Relaxed structures from a DFT study of P substituting for Ni at the (110) twin boundary in MnP-type NiSi

They can include metastable forms and reference structures, such as a clean host or a free molecule. Learned potentials proposed many of the starting structures, and made any amorphous part.

A slab (Ni71PSi72), relaxed in r2SCAN with the first 24 atoms held:
144
Lattice="5.5689 6.1081 0 -5.5689 6.1081 0 0 0 37.12" pbc="T T F"
Si -1.821 2.359 17.306
Si -1.821 8.467 17.306
Ni 0.339 1.717 17.931
Ni -2.386 4.613 17.909
Ni 3.183 4.613 17.909
Ni 0.339 7.825 17.931
Si 1.032 3.9 18.268
Si 1.032 10.008 18.268
Si -3.737 6.305 18.835
Si 1.832 6.305 18.835
Ni -0.304 5.476 19.248
Ni -3.089 8.527 19.225
Ni 2.48 8.527 19.225
Ni -0.304 11.584 19.248
Si -0.96 3.261 19.644
Si -0.96 9.369 19.644
Si -1.754 6.962 20.218
Si 3.815 6.962 20.218
Ni -2.452 4.786 20.535
Ni 3.117 4.786 20.535
Ni 0.395 1.574 20.56
Ni 0.395 7.682 20.56
Si -4.607 5.432 21.175
Si 0.962 5.431 21.175
Si -1.678 5.715 6.49
Si 3.891 5.715 6.491
Ni 0.268 0.665 6.888
Ni -2.466 3.627 6.942
Ni 3.103 3.627 6.942
Ni 0.267 6.774 6.888
Si 0.972 2.783 7.088
Si 0.972 8.891 7.089
Si -3.854 5.218 7.542
Si 1.715 5.218 7.542
Ni -3.097 7.355 8.02
Ni 2.472 7.355 8.02
Ni -0.347 4.448 8.071
Ni -0.347 10.556 8.071
Si -0.966 6.739 8.691
Si 4.603 6.739 8.691
Si -1.859 2.968 8.978
Si -1.859 9.077 8.978
Ni 0.361 2.3 9.463
Ni -2.452 5.244 9.476
Ni 3.117 5.244 9.476
Ni 0.361 8.408 9.463
Si 0.935 4.535 9.973
Si 0.935 10.644 9.973
Si -3.68 6.993 10.335
Si 1.889 6.993 10.336
Ni 2.45 3.13 10.918
Ni -0.332 6.241 10.872
Ni 5.237 6.241 10.872
Ni 2.45 9.238 10.918
Si -0.926 2.394 11.379
Si -0.926 8.502 11.379
Si -1.857 4.844 11.763
Si 3.712 4.844 11.763
Ni 0.348 4.104 12.251
Ni -2.437 7.095 12.316
Ni 3.132 7.094 12.316
Ni 0.348 10.212 12.25
Si -4.627 6.37 12.77
Si 0.942 6.37 12.77
Si 1.857 2.697 13.176
Si 1.857 8.805 13.176
Ni -0.329 1.974 13.664
Ni -3.115 4.958 13.698
Ni 2.454 4.958 13.698
Ni -0.329 8.083 13.665
Si -0.923 4.232 14.151
Si -0.923 10.341 14.15
Si -1.835 6.658 14.596
Si 3.734 6.657 14.596
Ni -5.215 5.937 15.036
Ni 0.354 5.936 15.036
Ni -2.43 2.811 15.074
Ni -2.43 8.92 15.075
Si 0.942 2.056 15.608
Si 0.942 8.164 15.608
Si -3.677 4.532 15.966
Si 1.891 4.533 15.966
Ni -0.319 3.791 16.38
Ni -0.319 9.899 16.379
Ni -3.122 6.759 16.512
Ni 2.448 6.759 16.512
Si -0.886 6.076 16.999
Si 4.683 6.076 16.999
Si 1.891 3.04 21.467
Si 1.897 9.143 21.471
Ni -0.342 3.724 21.962
Ni -0.339 9.83 21.96
Ni -3.103 6.863 22.098
Ni 2.46 6.861 22.111
Si -0.893 1.499 22.508
Si -0.89 7.601 22.511
Si -1.845 5.128 22.871
Si 3.728 5.129 22.86
Ni -2.433 2.9 23.44
Ni -5.211 5.888 23.389
Ni 0.35 5.881 23.421
Ni -2.432 9.011 23.423
Si 0.955 3.618 23.869
Si 0.949 9.737 23.876
Si -3.707 7.307 24.325
Si 1.849 7.313 24.338
Ni -0.326 1.925 24.776
Ni -3.109 5.045 24.813
Ni 2.454 5.058 24.804
Ni -0.327 8.035 24.776
Si -0.915 5.786 25.338
Si 4.635 5.769 25.273
Si -1.845 3.338 25.694
Si -1.861 9.437 25.677
Ni 0.361 4.077 26.143
Ni 0.342 10.16 26.146
Ni -2.429 7.175 26.224
Ni 3.13 7.189 26.221
Si 0.942 1.843 26.716
Si 0.904 7.909 26.762
Si -3.732 5.472 27.094
Si 1.875 5.478 27.115
Ni 5.239 6.226 27.487
Ni 2.46 3.252 27.622
Ni 2.443 9.324 27.606
Ni -0.313 6.158 27.674
Si -0.95 3.921 28.052
Si -0.898 10.066 28.073
Si -1.821 7.682 28.402
Si 3.789 7.603 28.484
Ni 0.345 2.28 29.003
Ni -2.472 5.388 29.003
Ni 3.21 5.387 28.985
Ni 0.308 8.362 29.056
Si -4.635 6.166 29.46
Si 1.131 6.143 29.567
Si 1.929 9.805 29.901
Si 1.879 3.722 29.971
Ni -0.312 4.569 30.112
Ni -3.113 7.653 30.173
Ni 2.481 7.723 30.218
P -0.3 10.525 30.336
Si -1.111 6.653 30.546
Si -1.279 2.716 30.758

A slab (Ni71PSi72), relaxed in r2SCAN with the first 24 atoms held:
144
Lattice="5.5689 6.1081 0 -5.5689 6.1081 0 0 0 37.12" pbc="T T F"
Si -1.821 2.359 17.306
Si -1.821 8.467 17.306
Ni 0.339 1.717 17.931
Ni -2.386 4.613 17.909
Ni 3.183 4.613 17.909
Ni 0.339 7.825 17.931
Si 1.032 3.9 18.268
Si 1.032 10.008 18.268
Si -3.737 6.305 18.835
Si 1.832 6.305 18.835
Ni -0.304 5.476 19.248
Ni -3.089 8.527 19.225
Ni 2.48 8.527 19.225
Ni -0.304 11.584 19.248
Si -0.96 3.261 19.644
Si -0.96 9.369 19.644
Si -1.754 6.962 20.218
Si 3.815 6.962 20.218
Ni -2.452 4.786 20.535
Ni 3.117 4.786 20.535
Ni 0.395 1.574 20.56
Ni 0.395 7.682 20.56
Si -4.607 5.432 21.175
Si 0.962 5.431 21.175
Si -1.678 5.718 6.491
Si 3.891 5.718 6.492
Ni 0.267 0.668 6.888
Ni -2.466 3.63 6.943
Ni 3.103 3.63 6.943
Ni 0.267 6.777 6.889
Si 0.972 2.786 7.089
Si 0.973 8.894 7.089
Si -3.854 5.221 7.543
Si 1.714 5.221 7.543
Ni -3.097 7.358 8.021
Ni 2.472 7.358 8.021
Ni -0.347 4.451 8.072
Ni -0.347 10.559 8.071
Si -0.966 6.742 8.692
Si 4.603 6.742 8.692
Si -1.859 2.971 8.979
Si -1.859 9.079 8.978
Ni 0.361 2.303 9.464
Ni -2.452 5.246 9.476
Ni 3.117 5.247 9.476
Ni 0.361 8.411 9.464
Si 0.935 4.538 9.973
Si 0.935 10.646 9.974
Si -3.68 6.995 10.336
Si 1.889 6.995 10.336
Ni 2.45 3.132 10.918
Ni -0.332 6.243 10.873
Ni 5.237 6.243 10.873
Ni 2.45 9.24 10.918
Si -0.926 2.396 11.379
Si -0.926 8.505 11.379
Si -1.857 4.846 11.764
Si 3.712 4.846 11.763
Ni 0.348 4.106 12.251
Ni -2.437 7.096 12.317
Ni 3.131 7.096 12.317
Ni 0.348 10.214 12.251
Si -4.626 6.371 12.77
Si 0.942 6.371 12.77
Si 1.856 2.699 13.176
Si 1.856 8.807 13.177
Ni -0.329 1.975 13.665
Ni -3.115 4.959 13.698
Ni 2.454 4.959 13.698
Ni -0.329 8.083 13.664
Si -0.923 4.233 14.151
Si -0.923 10.341 14.151
Si -1.834 6.658 14.597
Si 3.734 6.658 14.598
Ni -5.215 5.937 15.037
Ni 0.354 5.937 15.037
Ni -2.43 2.812 15.074
Ni -2.43 8.92 15.074
Si 0.942 2.057 15.608
Si 0.942 8.165 15.608
Si -3.677 4.533 15.966
Si 1.892 4.533 15.966
Ni -0.319 3.792 16.379
Ni -0.319 9.9 16.38
Ni -3.122 6.76 16.513
Ni 2.447 6.76 16.515
Si -0.886 6.076 17
Si 4.683 6.076 17
Si 1.893 3.036 21.46
Si 1.899 9.143 21.469
Ni -0.347 3.724 21.947
Ni -0.334 9.825 21.972
Ni -3.103 6.861 22.108
Ni 2.466 6.855 22.131
Si -0.894 1.496 22.503
Si -0.887 7.594 22.505
Si -1.834 5.134 22.867
Si 3.737 5.124 22.86
Ni -2.432 2.913 23.426
Ni -5.22 5.882 23.406
Ni 0.357 5.885 23.417
Ni -2.434 9.004 23.416
Si 0.956 3.619 23.841
Si 0.966 9.75 23.89
Si -3.723 7.313 24.329
Si 1.878 7.318 24.369
Ni -0.344 1.923 24.75
Ni -0.314 8.056 24.746
Ni -3.106 5.071 24.809
Ni 2.454 5.068 24.766
Si -0.911 5.822 25.343
Si 4.65 5.785 25.341
Si -1.886 3.307 25.678
Si -1.855 9.462 25.653
Ni 0.357 4.077 26.058
Ni -2.429 7.232 26.204
Ni 0.345 10.171 26.191
Ni 3.134 7.143 26.329
Si 0.91 1.842 26.694
Si 0.945 7.904 26.701
Si 1.829 5.449 27.138
Si -3.712 5.52 27.101
Ni 2.415 3.285 27.55
Ni -0.301 6.245 27.625
Ni 5.276 6.255 27.604
Ni 2.436 9.363 27.622
Si -1.006 4.061 27.873
Si -1.133 10.266 27.992
Si -1.802 7.704 28.464
Si 3.71 7.511 28.563
Ni 0.313 8.688 28.753
Ni 0.225 2.482 28.888
Ni -2.419 5.508 28.939
Si -4.49 6.464 29.531
Si 1.922 4.289 29.671
Ni -0.179 4.872 29.807
Si 1.653 10.163 29.883
Ni -3.215 8.222 30.036
Ni -0.454 10.988 29.971
Ni 2.322 7.979 30.198
Si -1.6 3.337 30.286
Si 0.28 6.946 30.27
P 3.22 5.963 30.469
Si -1.208 8.923 30.643

A slab (Ni71PSi72), relaxed in r2SCAN with the first 24 atoms held:
144
Lattice="5.5689 6.1081 0 -5.5689 6.1081 0 0 0 37.12" pbc="T T F"
Si -1.821 2.359 17.306
Si -1.821 8.467 17.306
Ni 0.339 1.717 17.931
Ni -2.386 4.613 17.909
Ni 3.183 4.613 17.909
Ni 0.339 7.825 17.931
Si 1.032 3.9 18.268
Si 1.032 10.008 18.268
Si -3.737 6.305 18.835
Si 1.832 6.305 18.835
Ni -0.304 5.476 19.248
Ni -3.089 8.527 19.225
Ni 2.48 8.527 19.225
Ni -0.304 11.584 19.248
Si -0.96 3.261 19.644
Si -0.96 9.369 19.644
Si -1.754 6.962 20.218
Si 3.815 6.962 20.218
Ni -2.452 4.786 20.535
Ni 3.117 4.786 20.535
Ni 0.395 1.574 20.56
Ni 0.395 7.682 20.56
Si -4.607 5.432 21.175
Si 0.962 5.431 21.175
Si -1.679 5.718 6.491
Si 3.89 5.718 6.491
Ni 0.267 0.669 6.889
Ni -2.467 3.63 6.943
Ni 3.102 3.63 6.943
Ni 0.266 6.777 6.889
Si 0.972 2.786 7.089
Si 0.972 8.894 7.089
Si -3.855 5.221 7.543
Si 1.714 5.221 7.543
Ni -3.098 7.358 8.021
Ni 2.471 7.358 8.021
Ni -0.348 4.451 8.072
Ni -0.348 10.559 8.072
Si -0.967 6.742 8.692
Si 4.602 6.742 8.692
Si -1.86 2.971 8.979
Si -1.86 9.079 8.978
Ni 0.361 2.303 9.464
Ni -2.453 5.246 9.476
Ni 3.116 5.246 9.476
Ni 0.361 8.411 9.464
Si 0.934 4.538 9.974
Si 0.934 10.646 9.974
Si -3.681 6.996 10.336
Si 1.888 6.995 10.336
Ni 2.449 3.132 10.918
Ni -0.333 6.244 10.873
Ni 5.236 6.244 10.873
Ni 2.449 9.24 10.919
Si -0.927 2.397 11.379
Si -0.926 8.505 11.379
Si -1.857 4.846 11.764
Si 3.712 4.846 11.763
Ni 0.347 4.106 12.251
Ni -2.438 7.097 12.316
Ni 3.131 7.097 12.317
Ni 0.348 10.214 12.251
Si -4.627 6.372 12.77
Si 0.942 6.372 12.77
Si 1.856 2.699 13.177
Si 1.856 8.807 13.177
Ni -0.329 1.976 13.665
Ni -3.116 4.96 13.698
Ni 2.453 4.96 13.698
Ni -0.329 8.084 13.665
Si -0.924 4.233 14.151
Si -0.924 10.342 14.151
Si -1.835 6.659 14.597
Si 3.734 6.659 14.598
Ni -5.215 5.938 15.037
Ni 0.354 5.938 15.037
Ni -2.431 2.812 15.075
Ni -2.43 8.92 15.074
Si 0.942 2.058 15.608
Si 0.941 8.165 15.608
Si -3.678 4.534 15.966
Si 1.891 4.533 15.966
Ni -0.32 3.792 16.38
Ni -0.319 9.9 16.38
Ni -3.122 6.76 16.513
Ni 2.447 6.76 16.514
Si -0.887 6.077 16.999
Si 4.682 6.077 17
Si 1.893 3.037 21.462
Si 1.898 9.143 21.474
Ni -0.348 3.726 21.954
Ni -0.335 9.822 21.962
Ni -3.101 6.862 22.103
Ni 2.464 6.862 22.12
Si -0.895 1.498 22.505
Si -0.887 7.602 22.511
Si 3.737 5.127 22.85
Si -1.841 5.131 22.875
Ni -2.432 2.905 23.442
Ni -5.215 5.886 23.401
Ni 0.361 5.894 23.41
Ni -2.433 9.011 23.422
Si 0.947 3.622 23.849
Si 0.962 9.739 23.875
Si -3.703 7.307 24.313
Si 1.877 7.31 24.372
Ni -0.34 1.937 24.752
Ni 2.454 5.049 24.771
Ni -3.111 5.057 24.819
Ni -0.318 8.05 24.778
Si -0.938 5.801 25.296
Si 4.634 5.765 25.292
Si -1.878 3.323 25.725
Si -1.886 9.432 25.699
Ni 0.33 4.079 26.099
Ni 0.359 10.165 26.134
Ni -2.434 7.193 26.225
Ni 3.174 7.179 26.285
Si 0.945 1.768 26.627
Si 0.973 7.966 26.739
Si 1.804 5.493 27.024
Si -3.7 5.48 27.168
Ni 5.293 6.154 27.514
Ni -0.334 6.269 27.581
Ni 2.352 3.216 27.655
Ni 2.507 9.367 27.712
Si -0.964 4.159 28.034
Si -1.005 10.084 27.983
Si -1.841 7.624 28.507
Si 4.02 7.737 28.525
Ni 3.193 5.64 28.73
Ni 0.251 8.438 28.949
P 0.497 2.661 29.109
Ni -2.456 5.434 29.124
Si 1.094 6.3 29.476
Si -4.636 6.153 29.592
Ni 2.468 7.955 30.025
Si 1.53 9.967 30.042
Ni -3.35 7.925 30.061
Ni -0.592 10.695 30.109
Si 2.375 4.167 30.175
Ni 0.01 4.501 30.159
Si -1.831 3.516 30.778
Si -1.332 8.674 30.834
